Relaxed structures: P63mc AlN(10-10) on F-43m ZnTe(100)

7 cells of AlN(10-10) on 6 of ZnTe(100), with [1-21-3] along [001]; the film is strained by +3.9% and −1.0% in the plane and −0.7% along its normal. The learned potential PET-MAD placed the film on the substrate, for up to three pairs of terminations. DFT then relaxed up to 6 Å on each side of the interface, with the rest of the substrate held and the rest of the film rigid, and the same atoms of each slab alone.

The strained slab of P63mc AlN(10-10) alone (98 Al and 98 N atoms), relaxed in r2SCAN+rVV10:
196
Lattice="4.303 4.303 0 -12.909 12.909 0 0 0 30.24" pbc="T T F"
N 1.018 3.042 6.75
N -2.055 3.656 6.75
N -0.826 8.574 6.75
N -3.9 9.189 6.75
N -6.973 9.803 6.75
N -10.047 10.418 6.75
N -8.818 15.336 6.75
Al 1.46 4.741 6.934
Al -1.614 5.356 6.934
Al -4.687 5.97 6.934
Al -3.458 10.888 6.934
Al -6.531 11.503 6.934
Al -9.605 12.117 6.934
Al -12.679 12.732 6.934
Al -0.648 2.746 7.478
N 3.159 5.189 7.538
N 0.085 5.804 7.538
N -2.988 6.419 7.538
N -6.062 7.034 7.538
Al 0.582 7.664 7.478
Al -2.492 8.279 7.478
Al -5.565 8.894 7.478
Al -8.639 9.508 7.478
N -4.832 11.951 7.538
N -7.906 12.566 7.538
N -10.98 13.181 7.538
Al -7.409 14.426 7.478
Al -10.483 15.04 7.478
N 2.549 2.699 9.354
N -0.524 3.314 9.354
N -3.597 3.928 9.354
Al 3.025 4.543 9.378
Al -0.049 5.158 9.379
Al -3.122 5.772 9.378
Al -6.196 6.387 9.378
N -2.368 8.846 9.354
N -5.442 9.461 9.354
N -8.515 10.076 9.354
Al -4.966 11.305 9.378
Al -8.04 11.92 9.378
Al -11.113 12.534 9.379
N -7.286 14.993 9.354
N 0.396 0.551 10.217
Al 0.882 2.416 10.211
Al -2.191 3.031 10.211
N 1.625 5.469 10.217
N -1.449 6.084 10.217
N -4.522 6.699 10.217
Al -0.962 7.949 10.211
Al -4.035 8.564 10.211
Al -7.109 9.178 10.211
N -3.292 11.616 10.217
N -6.366 12.231 10.217
N -9.44 12.846 10.217
Al -5.88 14.096 10.211
Al -8.953 14.711 10.211
N 1.012 3.003 12.014
N -2.062 3.618 12.014
Al 1.492 4.861 12.01
Al -1.582 5.476 12.01
Al -4.655 6.091 12.01
N -0.832 8.535 12.014
N -3.906 9.15 12.014
N -6.979 9.765 12.014
N -10.053 10.379 12.014
Al -3.426 11.008 12.01
Al -6.5 11.623 12.01
Al -9.573 12.238 12.01
Al -12.647 12.852 12.01
N -8.823 15.297 12.014
Al -0.66 2.71 12.895
N 3.164 5.155 12.89
N 0.09 5.77 12.89
N -2.983 6.384 12.89
N -6.057 6.999 12.89
Al 0.57 7.628 12.895
Al -2.504 8.242 12.895
Al -5.578 8.857 12.895
Al -8.651 9.472 12.895
N -4.827 11.917 12.89
N -7.901 12.531 12.89
N -10.975 13.146 12.89
Al -7.422 14.389 12.895
Al -10.495 15.004 12.895
N 2.549 2.696 14.682
N -0.525 3.31 14.682
N -3.599 3.925 14.682
Al 3.028 4.554 14.678
Al -0.045 5.168 14.678
Al -3.119 5.783 14.678
Al -6.192 6.398 14.678
N -2.369 8.843 14.682
N -5.443 9.457 14.682
N -8.516 10.072 14.682
Al -4.963 11.316 14.678
Al -8.036 11.93 14.678
Al -11.11 12.545 14.678
N -7.287 14.99 14.682
N 0.398 0.545 15.558
Al 0.877 2.402 15.562
Al -2.197 3.017 15.562
N 1.627 5.462 15.558
N -1.447 6.077 15.558
N -4.52 6.692 15.558
Al -0.967 7.935 15.562
Al -4.041 8.55 15.562
Al -7.114 9.164 15.562
N -3.291 11.609 15.558
N -6.364 12.224 15.558
N -9.438 12.839 15.558
Al -5.885 14.082 15.562
Al -8.958 14.697 15.562
N 1.012 3.003 17.35
N -2.062 3.618 17.35
Al 1.492 4.861 17.346
Al -1.582 5.476 17.346
Al -4.655 6.091 17.346
N -0.832 8.535 17.35
N -3.906 9.15 17.35
N -6.979 9.765 17.35
N -10.053 10.379 17.35
Al -3.426 11.008 17.346
Al -6.5 11.623 17.346
Al -9.573 12.238 17.346
Al -12.647 12.852 17.346
N -8.823 15.297 17.35
Al -0.66 2.71 18.23
N 3.164 5.155 18.226
N 0.09 5.77 18.226
N -2.983 6.384 18.226
N -6.057 6.999 18.226
Al 0.57 7.628 18.23
Al -2.504 8.242 18.23
Al -5.578 8.857 18.23
Al -8.651 9.472 18.23
N -4.827 11.917 18.226
N -7.901 12.531 18.226
N -10.975 13.146 18.226
Al -7.422 14.389 18.23
Al -10.495 15.004 18.23
N 2.548 2.705 20.023
N -0.525 3.319 20.023
N -3.599 3.934 20.023
Al 3.033 4.569 20.02
Al -0.041 5.184 20.02
Al -3.114 5.798 20.02
Al -6.188 6.413 20.02
N -2.37 8.852 20.023
N -5.443 9.466 20.023
N -8.517 10.081 20.023
Al -4.958 11.331 20.02
Al -8.032 11.945 20.02
Al -11.105 12.56 20.02
N -7.287 14.999 20.023
N 0.399 0.547 20.881
Al 0.873 2.391 20.853
Al -2.2 3.005 20.853
N 1.628 5.465 20.881
N -1.446 6.08 20.881
N -4.519 6.695 20.881
Al -0.971 7.923 20.853
Al -4.044 8.538 20.853
Al -7.118 9.153 20.853
N -3.29 11.612 20.881
N -6.363 12.227 20.881
N -9.437 12.842 20.881
Al -5.889 14.07 20.853
Al -8.962 14.685 20.853
N 1.008 3.038 22.706
N -2.065 3.653 22.706
N -0.836 8.571 22.706
N -3.909 9.185 22.706
N -6.983 9.8 22.706
N -10.057 10.415 22.706
N -8.827 15.332 22.706
Al 1.503 4.899 22.754
Al -1.571 5.513 22.754
Al -4.645 6.128 22.754
Al -3.415 11.046 22.754
Al -6.489 11.66 22.754
Al -9.562 12.275 22.754
Al -12.636 12.89 22.754
Al -0.69 2.592 23.303
Al 0.54 7.509 23.303
Al -2.534 8.124 23.303
Al -5.607 8.739 23.303
Al -8.681 9.353 23.303
Al -7.451 14.271 23.303
Al -10.525 14.886 23.303
N 3.169 5.194 23.484
N 0.095 5.809 23.484
N -2.978 6.423 23.484
N -6.052 7.038 23.484
N -4.822 11.956 23.484
N -7.896 12.57 23.484
N -10.97 13.185 23.484

The interface (98 Al, 98 N, 36 Te and 36 Zn atoms), relaxed in r2SCAN+rVV10:
268
Lattice="4.303 4.303 0 -12.909 12.909 0 0 0 50.4" pbc="T T F"
Te 0.005 6.438 6.509
Te -4.298 10.741 6.509
Te -8.601 15.044 6.509
Zn -1.569 6.461 8.436
Zn 1.576 6.464 8.441
Zn -5.872 10.764 8.436
Zn -2.727 10.767 8.441
Zn -10.175 15.067 8.436
Zn -7.03 15.07 8.441
Te -2.152 4.312 9.832
Te 2.153 4.307 9.83
Te -6.455 8.615 9.832
Te -2.15 8.61 9.83
Te -10.758 12.918 9.832
Te -6.453 12.913 9.83
Zn 0 0.021 11.371
Zn -4.303 4.324 11.371
Zn 0.001 4.281 11.368
Zn -8.606 8.627 11.371
Zn -4.302 8.584 11.368
Zn -8.605 12.887 11.368
Te 0 2.151 12.882
Te -4.303 6.455 12.882
Te 0 6.455 12.882
Te -8.606 10.758 12.882
Te -4.303 10.758 12.882
Te -8.606 15.06 12.882
Zn -2.151 2.151 14.403
Zn 2.151 2.151 14.403
Zn -6.455 6.454 14.403
Zn -2.151 6.454 14.403
Zn -10.758 10.758 14.403
Zn -6.455 10.757 14.403
Te -2.151 4.303 15.925
Te 2.152 4.303 15.925
Te -6.455 8.606 15.925
Te -2.151 8.606 15.925
Te -10.758 12.909 15.925
Te -6.455 12.909 15.925
Zn 0 0 17.446
Zn -4.303 4.303 17.446
Zn 0 4.303 17.446
Zn -8.606 8.606 17.446
Zn -4.303 8.606 17.446
Zn -8.606 12.909 17.446
Te 0 2.151 18.967
Te -4.303 6.455 18.967
Te 0 6.455 18.967
Te -8.606 10.758 18.967
Te -4.303 10.758 18.967
Te -8.606 15.06 18.967
Zn -2.149 10.586 20.437
Zn -2.15 2.259 20.508
Zn 2.177 2.265 20.515
Zn -2.163 6.466 20.503
Zn -6.432 10.653 20.455
Zn -10.79 10.818 20.483
Te -6.567 12.847 21.921
Te 2.073 4.43 22.014
Te -6.37 8.425 21.953
Te -2.159 4.397 22.077
Te -2.084 8.575 22.121
Te -10.836 12.963 22.082
Zn -8.645 8.738 23.155
Zn -0.162 0.945 23.271
Zn -4.24 7.714 23.287
Zn -8.708 12.298 23.364
Zn 0.112 7.621 23.568
Zn -0.062 5.265 23.868
Te 0.135 2.874 24.892
Te -8.245 10.402 24.949
Te -3.491 5.87 25.014
N -3.738 6.489 27.079
N -6.827 7.124 27.128
Al 1.547 2.079 27.227
Al -1.412 2.639 27.182
N 2.36 5.238 27.204
N -0.677 5.846 27.167
Al -9.462 9.476 27.223
N -5.606 12.038 27.184
N -8.668 12.663 27.19
N -11.775 13.239 27.179
Al -0.199 7.54 27.271
Al -3.28 8.262 27.337
Al -6.427 8.864 27.296
Al -8.238 14.373 27.372
N -2.831 3.708 27.903
Al 3.775 4.336 27.914
Al 0.732 4.918 27.943
Al -2.28 5.509 27.947
Al -5.479 6.198 27.902
N -1.582 8.629 27.91
N -4.684 9.242 27.919
Al -4.206 11.15 27.892
Al -7.261 11.744 27.938
Al -10.359 12.356 27.905
N -9.651 15.391 27.944
N -7.767 9.867 28.028
N -6.531 14.79 27.964
N 0.205 3.092 28.053
N -2.24 6.152 29.744
N -5.273 6.757 29.727
N -0.398 0.596 29.792
Al 0.082 2.436 29.801
Al -2.961 3.05 29.764
N 0.834 5.537 29.791
Al -1.726 7.986 29.79
Al -4.825 8.623 29.786
Al -7.911 9.224 29.8
N -4.061 11.66 29.77
N -7.141 12.296 29.791
N -10.225 12.901 29.78
Al -6.663 14.146 29.785
Al -9.77 14.752 29.778
N -1.325 3.388 30.645
Al 2.246 4.614 30.637
Al -0.815 5.229 30.639
Al -3.891 5.849 30.636
N -0.069 8.298 30.62
N -3.136 8.906 30.615
N -6.215 9.516 30.639
Al -2.662 10.781 30.629
Al -5.742 11.396 30.633
Al -8.819 12.012 30.634
Al -11.895 12.612 30.631
N -8.08 15.051 30.63
N 1.754 2.762 30.652
N -9.299 10.14 30.65
Al 1.632 2.156 32.429
Al -1.442 2.771 32.429
N 2.381 5.216 32.433
N -0.692 5.83 32.433
N -3.766 6.445 32.433
N -6.839 7.06 32.433
Al -0.212 7.689 32.429
Al -3.286 8.303 32.429
Al -6.36 8.918 32.429
Al -9.433 9.533 32.429
N -5.61 11.978 32.433
N -8.684 12.592 32.433
N -11.757 13.207 32.433
Al -8.204 14.451 32.429
N 0.23 3.065 33.309
N -2.843 3.679 33.309
Al 3.783 4.308 33.313
Al 0.71 4.923 33.313
Al -2.364 5.537 33.313
Al -5.438 6.152 33.313
N -1.614 8.597 33.309
N -4.688 9.212 33.309
N -7.761 9.827 33.309
Al -4.208 11.07 33.313
Al -7.282 11.684 33.313
Al -10.355 12.299 33.313
N -6.532 14.744 33.309
N -9.605 15.359 33.309
N -0.385 0.605 35.101
Al 0.095 2.464 35.096
Al -2.979 3.078 35.096
N 0.845 5.523 35.101
N -2.229 6.138 35.101
N -5.303 6.753 35.101
Al -1.749 7.996 35.096
Al -4.823 8.611 35.096
Al -7.896 9.225 35.096
N -4.073 11.67 35.101
N -7.147 12.285 35.101
N -10.22 12.9 35.101
Al -6.667 14.143 35.096
Al -9.741 14.758 35.096
N 1.767 2.757 35.977
N -1.307 3.372 35.977
Al 2.246 4.615 35.981
Al -0.827 5.23 35.981
Al -3.901 5.845 35.981
N -0.077 8.29 35.977
N -3.151 8.905 35.977
N -6.224 9.519 35.977
N -9.298 10.134 35.977
Al -2.671 10.762 35.981
Al -5.745 11.377 35.981
Al -8.818 11.992 35.981
Al -11.892 12.607 35.981
N -8.069 15.052 35.977
Al 1.632 2.156 37.764
Al -1.442 2.771 37.764
N 2.381 5.216 37.768
N -0.692 5.83 37.768
N -3.766 6.445 37.768
N -6.839 7.06 37.768
Al -0.212 7.689 37.764
Al -3.286 8.303 37.764
Al -6.36 8.918 37.764
Al -9.433 9.533 37.764
N -5.61 11.978 37.768
N -8.684 12.592 37.768
N -11.757 13.207 37.768
Al -8.204 14.451 37.764
N 0.23 3.065 38.644
N -2.843 3.679 38.644
Al 3.783 4.308 38.648
Al 0.71 4.923 38.648
Al -2.364 5.537 38.648
Al -5.438 6.152 38.648
N -1.614 8.597 38.644
N -4.688 9.212 38.644
N -7.761 9.827 38.644
Al -4.208 11.07 38.648
Al -7.282 11.684 38.648
Al -10.355 12.299 38.648
N -6.532 14.744 38.644
N -9.605 15.359 38.644
N -0.386 0.615 40.441
Al 0.099 2.479 40.439
Al -2.974 3.093 40.439
N 0.844 5.532 40.441
N -2.23 6.147 40.441
N -5.303 6.762 40.441
Al -1.745 8.011 40.439
Al -4.818 8.626 40.439
Al -7.892 9.241 40.439
N -4.074 11.679 40.441
N -7.147 12.294 40.441
N -10.221 12.909 40.441
Al -6.662 14.158 40.439
Al -9.736 14.773 40.439
N 1.768 2.76 41.3
N -1.306 3.375 41.3
Al 2.243 4.604 41.271
Al -0.831 5.218 41.271
Al -3.904 5.833 41.271
N -0.076 8.293 41.3
N -3.15 8.908 41.3
N -6.223 9.522 41.3
N -9.297 10.137 41.3
Al -2.675 10.751 41.271
Al -5.749 11.365 41.271
Al -8.822 11.98 41.271
Al -11.896 12.595 41.271
N -8.068 15.055 41.3
N 2.378 5.251 43.125
N -0.696 5.866 43.125
N -3.769 6.481 43.125
N -6.843 7.095 43.125
N -5.614 12.013 43.125
N -8.687 12.628 43.125
N -11.761 13.242 43.125
Al 1.643 2.194 43.173
Al -1.431 2.808 43.173
Al -0.202 7.726 43.173
Al -3.275 8.341 43.173
Al -6.349 8.956 43.173
Al -9.422 9.57 43.173
Al -8.193 14.488 43.173
Al 3.753 4.19 43.722
Al 0.68 4.805 43.722
Al -2.394 5.419 43.722
Al -5.467 6.034 43.722
Al -4.238 10.952 43.722
Al -7.311 11.566 43.722
Al -10.385 12.181 43.722
N 0.235 3.104 43.903
N -2.838 3.718 43.903
N -1.609 8.636 43.903
N -4.683 9.251 43.903
N -7.756 9.866 43.903
N -6.527 14.783 43.903
N -9.6 15.398 43.903
